Relaxed surfaces of Ti2MnNiSi2 (P21/m)

Miller indices refer to the conventional cell with roughly a = 6.1 Å, b = 3.6 Å, c = 7.2 Å, beta = 90.4°. A slab's termination, or an adsorbate's site, needn't be the most stable one. Unless it was free, the lattice is the bulk crystal's, which may come from another functional.

A (10-1) slab (12 Mn, 12 Ni, 24 Si and 24 Ti atoms), relaxed in r2SCAN+rVV10:
72
Lattice="3.6533 0 0 0 18.8397 0 0 0 27.539" pbc="T T F"
Si 0.913 0.232 7.278
Si 0.913 9.652 7.278
Ti 2.74 7.838 7.559
Ti 2.74 17.258 7.559
Ti 0.913 2.94 7.894
Ti 0.913 12.36 7.894
Ni 2.74 4.945 8.331
Ni 2.74 14.365 8.331
Si 0.913 6.185 8.369
Si 0.913 15.604 8.369
Mn 2.74 1.003 8.631
Mn 2.74 10.423 8.631
Mn 0.913 8.459 9.473
Mn 0.913 17.879 9.473
Si 2.74 3.161 9.686
Si 2.74 12.581 9.686
Ni 0.913 4.476 10.066
Ni 0.913 13.896 10.066
Ti 2.74 6.524 10.399
Ti 2.74 15.944 10.399
Ti 0.913 1.679 10.737
Ti 0.913 11.099 10.737
Si 2.74 9.227 10.796
Si 2.74 18.646 10.796
Si 0.913 5.648 12.028
Si 0.913 15.068 12.028
Ti 2.74 3.761 12.184
Ti 2.74 13.181 12.184
Ti 0.913 8.315 12.404
Ti 0.913 17.734 12.404
Ni 2.74 0.97 12.823
Ni 2.74 10.39 12.823
Si 0.913 2.265 13.258
Mn 2.74 6.392 13.348
Si 0.913 11.685 13.258
Mn 2.74 15.811 13.348
Mn 0.913 4.491 14.191
Mn 0.913 13.911 14.191
Si 2.74 8.618 14.281
Si 2.74 18.038 14.281
Ni 0.913 0.493 14.716
Ni 0.913 9.913 14.716
Ti 2.74 2.568 15.135
Ti 2.74 11.988 15.135
Ti 0.913 7.122 15.355
Ti 0.913 16.542 15.355
Si 2.74 5.235 15.511
Si 2.74 14.655 15.511
Si 0.913 1.656 16.743
Si 0.913 11.076 16.743
Ti 2.74 9.204 16.802
Ti 2.74 18.624 16.802
Ti 0.913 4.359 17.14
Ti 0.913 13.779 17.14
Ni 2.74 6.407 17.473
Ni 2.74 15.827 17.473
Si 0.913 7.722 17.853
Si 0.913 17.142 17.853
Mn 2.74 2.424 18.066
Mn 2.74 11.844 18.066
Mn 0.913 0.46 18.908
Mn 0.913 9.88 18.908
Si 2.74 4.698 19.17
Ni 0.913 5.938 19.208
Si 2.74 14.118 19.17
Ni 0.913 15.358 19.208
Ti 2.74 7.943 19.645
Ti 2.74 17.363 19.645
Ti 0.913 3.045 19.98
Ti 0.913 12.465 19.98
Si 2.74 1.231 20.261
Si 2.74 10.65 20.261

A (112) slab (20 Mn, 20 Ni, 40 Si and 40 Ti atoms), relaxed in r2SCAN+rVV10:
120
Lattice="7.1419 0 0 0.2813 19.0842 0 0 0 25.4344" pbc="T T F"
Si 2 4.872 7.418
Si 6.444 7.137 7.409
Si 5.712 14.414 7.418
Si 3.013 16.679 7.409
Ni 0.679 8.906 7.628
Ni 4.391 18.448 7.628
Ti 4.04 6.38 7.843
Ti 0.609 15.922 7.843
Mn 1.427 2.573 7.862
Mn 5.139 12.115 7.862
Ti 6.05 1.474 8.016
Mn 4.066 3.691 7.972
Ti 2.62 11.016 8.016
Mn 0.636 13.233 7.972
Si 3.499 1.378 8.299
Ti 6.732 4.734 8.339
Si 7.211 10.92 8.299
Ti 3.302 14.276 8.339
Si 2.762 8.514 8.434
Ti 5.196 9.218 8.351
Si 6.474 18.057 8.434
Ti 1.766 18.76 8.351
Ni 1.311 6.707 8.593
Ni 5.022 16.249 8.593
Ni 6.078 6.947 9.724
Ni 2.647 16.489 9.724
Si 0.15 2.793 9.909
Si 4.691 5.128 9.907
Si 3.862 12.335 9.909
Si 1.26 14.67 9.907
Ti 2.201 4.405 10.066
Ti 0.76 9.033 10.111
Ti 5.913 13.947 10.066
Ti 4.471 18.575 10.111
Mn 6.816 0.493 10.282
Mn 3.386 10.035 10.282
Mn 2.222 1.571 10.37
Mn 5.934 11.113 10.37
Ti 4.778 2.571 10.508
Ti 1.347 12.113 10.508
Ti 3.346 7.222 10.632
Ti 7.058 16.765 10.632
Si 0.881 6.485 10.832
Si 4.592 16.027 10.832
Si 5.42 8.834 10.883
Si 1.99 18.376 10.883
Ni 6.635 4.688 11.038
Ni 3.204 14.231 11.038
Ni 4.213 4.851 12.095
Ni 0.783 14.393 12.095
Si 5.426 0.716 12.208
Si 2.817 3.052 12.187
Si 1.995 10.258 12.208
Si 6.528 12.594 12.187
Ti 0.329 2.319 12.46
Ti 6.039 6.941 12.516
Ti 4.04 11.861 12.46
Ti 2.608 16.483 12.516
Mn 1.516 7.966 12.64
Mn 5.228 17.508 12.64
Mn 4.038 9.048 12.795
Mn 0.608 18.59 12.795
Ti 2.946 0.531 12.919
Ti 6.658 10.073 12.919
Ti 1.514 5.153 12.975
Ti 5.226 14.695 12.975
Si 6.168 4.42 13.247
Si 3.559 6.756 13.227
Si 2.738 13.962 13.247
Si 7.271 16.298 13.227
Ni 4.772 2.62 13.34
Ni 1.341 12.162 13.34
Ni 2.35 2.783 14.396
Ni 6.062 12.325 14.396
Si 0.962 0.987 14.603
Si 0.134 8.18 14.552
Si 4.674 10.529 14.603
Si 3.846 17.722 14.552
Ti 5.639 0.249 14.802
Ti 2.208 9.791 14.802
Ti 4.207 4.901 14.926
Ti 0.777 14.443 14.926
Mn 6.763 5.901 15.064
Mn 3.333 15.443 15.064
Mn 2.169 6.979 15.152
Mn 5.88 16.521 15.152
Ti 4.795 7.98 15.323
Ti 1.365 17.523 15.323
Ti 6.784 3.066 15.369
Ti 3.354 12.608 15.369
Si 4.294 2.343 15.527
Si 1.693 4.678 15.525
Si 0.864 11.886 15.527
Si 5.404 14.22 15.525
Ni 2.907 0.524 15.71
Ni 6.619 10.066 15.71
Ni 0.532 0.764 16.842
Ni 4.244 10.306 16.842
Si 2.792 8.499 17
Si 6.504 18.041 17
Ti 2.252 2.738 17.095
Si 5.486 6.094 17.135
Ti 0.358 7.795 17.083
Ti 5.964 12.28 17.095
Si 2.056 15.636 17.135
Ti 4.07 17.338 17.083
Ti 2.935 5.997 17.418
Ti 6.646 15.539 17.418
Mn 4.919 3.78 17.462
Mn 1.488 13.323 17.462
Ti 4.945 1.092 17.592
Mn 0.416 4.898 17.573
Ti 1.515 10.634 17.592
Mn 4.127 14.441 17.573
Ni 4.875 8.108 17.807
Ni 1.445 17.65 17.807
Si 2.541 0.334 18.026
Si 6.985 2.6 18.016
Si 6.253 9.876 18.026
Si 3.554 12.142 18.016

A (11-2) slab (20 Mn, 20 Ni, 40 Si and 40 Ti atoms), relaxed in r2SCAN+rVV10:
120
Lattice="7.1419 0 0 -0.3848 19.0437 0 0 0 25.4722" pbc="T T F"
Si 5.243 0.835 7.261
Mn 2.97 8.434 7.318
Si 1.479 10.357 7.261
Mn 6.348 17.956 7.318
Si 0.968 3.167 7.422
Si 4.346 12.689 7.422
Ti 2.889 1.511 7.813
Ti 6.268 11.033 7.813
Ti 4.842 6.266 8.003
Ti 1.079 15.788 8.003
Ni 2.905 4.18 8.143
Ni 0.4 5.223 8.077
Ni 6.283 13.701 8.143
Ni 3.779 14.745 8.077
Ti 5.524 3.295 8.245
Ti 1.761 12.817 8.245
Si 2.327 6.355 8.4
Ti 0.404 8.143 8.427
Si 5.705 15.877 8.4
Ti 3.783 17.665 8.427
Mn 0.202 1.189 8.537
Si 5.096 8.794 8.508
Mn 3.581 10.711 8.537
Si 1.333 18.316 8.508
Mn 4.946 0.853 9.689
Mn 1.183 10.375 9.689
Si 3.565 2.812 9.834
Si 6.204 5.229 9.844
Si -0.198 12.333 9.834
Si 2.441 14.751 9.844
Ti 1.052 3.494 10.053
Ti 4.431 13.016 10.053
Ti 3.037 8.307 10.18
Ti 6.416 17.829 10.18
Ni 5.721 7.397 10.348
Ni 1.957 16.919 10.348
Ni 1.044 6.303 10.364
Ni 4.423 15.825 10.364
Ti 3.697 5.372 10.489
Ti -0.067 14.894 10.489
Ti 2.305 0.618 10.689
Ti 5.684 10.14 10.689
Si 6.981 1.278 10.952
Mn 5.619 3.232 11.041
Si 0.549 8.437 10.984
Si 3.217 10.8 10.952
Mn 1.856 12.754 11.041
Si 3.928 17.959 10.984
Mn 3.068 2.987 12.117
Si 1.678 4.913 12.102
Mn 6.447 12.509 12.117
Si 5.057 14.435 12.102
Si 4.349 7.274 12.163
Si 0.586 16.796 12.163
Ti 6.34 5.575 12.418
Ti 2.577 15.097 12.418
Ti 4.933 0.88 12.55
Ti 1.17 10.402 12.55
Ni 3.886 9.433 12.702
Ni 0.123 18.955 12.702
Ni 6.301 8.348 12.77
Ni 2.538 17.87 12.77
Ti 1.876 7.379 12.922
Ti 5.254 16.9 12.922
Ti 0.469 2.684 13.054
Ti 3.848 12.206 13.054
Si 2.46 0.985 13.309
Si 5.838 10.507 13.309
Si 5.131 3.346 13.37
Mn 3.741 5.272 13.356
Si 1.367 12.868 13.37
Mn -0.023 14.794 13.356
Mn 1.19 5.027 14.431
Mn 4.568 14.549 14.431
Si 6.97 6.981 14.52
Si 2.496 9.344 14.488
Si 3.207 16.503 14.52
Si 5.875 18.866 14.488
Ti 4.504 7.641 14.784
Ti 0.74 17.163 14.784
Ti 3.112 2.887 14.983
Ti 6.491 12.409 14.983
Ni 1.088 0.862 15.124
Ni 5.765 1.956 15.108
Ni 4.467 10.384 15.124
Ni 2.002 11.478 15.108
Ti 0.008 9.474 15.293
Ti 3.387 18.996 15.293
Ti 5.757 4.765 15.419
Ti 1.993 14.287 15.419
Si 0.605 3.03 15.628
Si 3.244 5.447 15.638
Si 3.983 12.552 15.628
Si 6.622 14.969 15.638
Mn 1.863 7.406 15.783
Mn 5.241 16.928 15.783
Mn 6.607 7.07 16.935
Mn 2.843 16.592 16.935
Ti 6.404 0.116 17.045
Si 5.091 8.987 16.964
Ti 2.641 9.638 17.045
Si 1.328 18.509 16.964
Si 4.482 1.904 17.072
Si 0.719 11.426 17.072
Ti 1.285 4.964 17.228
Ti 4.663 14.486 17.228
Ni 3.904 4.079 17.33
Ni 0.141 13.601 17.33
Ni 6.409 3.036 17.396
Ni 2.645 12.558 17.396
Ti 1.966 1.993 17.47
Ti 5.345 11.515 17.47
Ti 3.92 6.748 17.659
Ti 0.156 16.27 17.659
Si 5.841 5.092 18.05
Si 2.078 14.614 18.05
Si 1.566 7.424 18.211
Mn 0.076 9.347 18.154
Si 4.945 16.946 18.211
Mn 3.454 18.869 18.154

A (101) slab (12 Mn, 12 Ni, 24 Si and 24 Ti atoms), relaxed in r2SCAN+rVV10:
72
Lattice="3.6533 0 0 0 18.918 0 0 0 27.2453" pbc="T T F"
Si 0.913 4.407 7.296
Si 0.913 13.866 7.296
Ti 2.74 6.21 7.59
Ti 2.74 15.669 7.59
Ti 0.913 1.902 7.692
Ti 0.913 11.361 7.692
Mn 2.74 9.249 7.888
Mn 2.74 18.708 7.888
Si 0.913 7.749 8.455
Si 0.913 17.208 8.455
Ni 2.74 3.845 8.594
Ni 2.74 13.304 8.594
Ni 0.913 5.575 9.374
Ni 0.913 15.034 9.374
Si 2.74 1.701 9.457
Si 2.74 11.16 9.457
Mn 0.913 0.247 9.938
Mn 0.913 9.705 9.938
Ti 2.74 7.588 10.372
Ti 2.74 17.047 10.372
Ti 0.913 3.112 10.616
Si 2.74 5.011 10.594
Ti 0.913 12.571 10.616
Si 2.74 14.47 10.594
Ti 2.74 0.887 12.012
Si 0.913 8.459 12.009
Ti 2.74 10.346 12.012
Si 0.913 17.918 12.009
Ti 0.913 5.885 12.199
Ti 0.913 15.344 12.199
Mn 2.74 3.729 12.634
Mn 2.74 13.188 12.634
Si 0.913 2.296 13.175
Ni 2.74 7.857 13.232
Si 0.913 11.755 13.175
Ni 2.74 17.316 13.232
Ni 0.913 0.145 14.014
Ni 0.913 9.604 14.014
Si 2.74 5.706 14.07
Si 2.74 15.165 14.07
Mn 0.913 4.273 14.611
Mn 0.913 13.732 14.611
Ti 2.74 2.117 15.046
Ti 2.74 11.576 15.046
Ti 0.913 7.115 15.233
Si 2.74 9.002 15.236
Ti 0.913 16.574 15.233
Si 2.74 18.461 15.236
Ti 2.74 4.89 16.629
Ti 2.74 14.349 16.629
Si 0.913 2.991 16.652
Si 0.913 12.45 16.652
Ti 0.913 0.414 16.873
Ti 0.913 9.873 16.873
Mn 2.74 7.756 17.307
Mn 2.74 17.214 17.307
Si 0.913 6.301 17.789
Si 0.913 15.76 17.789
Ni 2.74 2.427 17.872
Ni 2.74 11.886 17.872
Ni 0.913 4.157 18.651
Ni 0.913 13.616 18.651
Si 2.74 0.253 18.79
Si 2.74 9.712 18.79
Mn 0.913 8.212 19.357
Mn 0.913 17.671 19.357
Ti 2.74 6.1 19.553
Ti 2.74 15.559 19.553
Ti 0.913 1.792 19.655
Ti 0.913 11.251 19.655
Si 2.74 3.595 19.949
Si 2.74 13.054 19.949
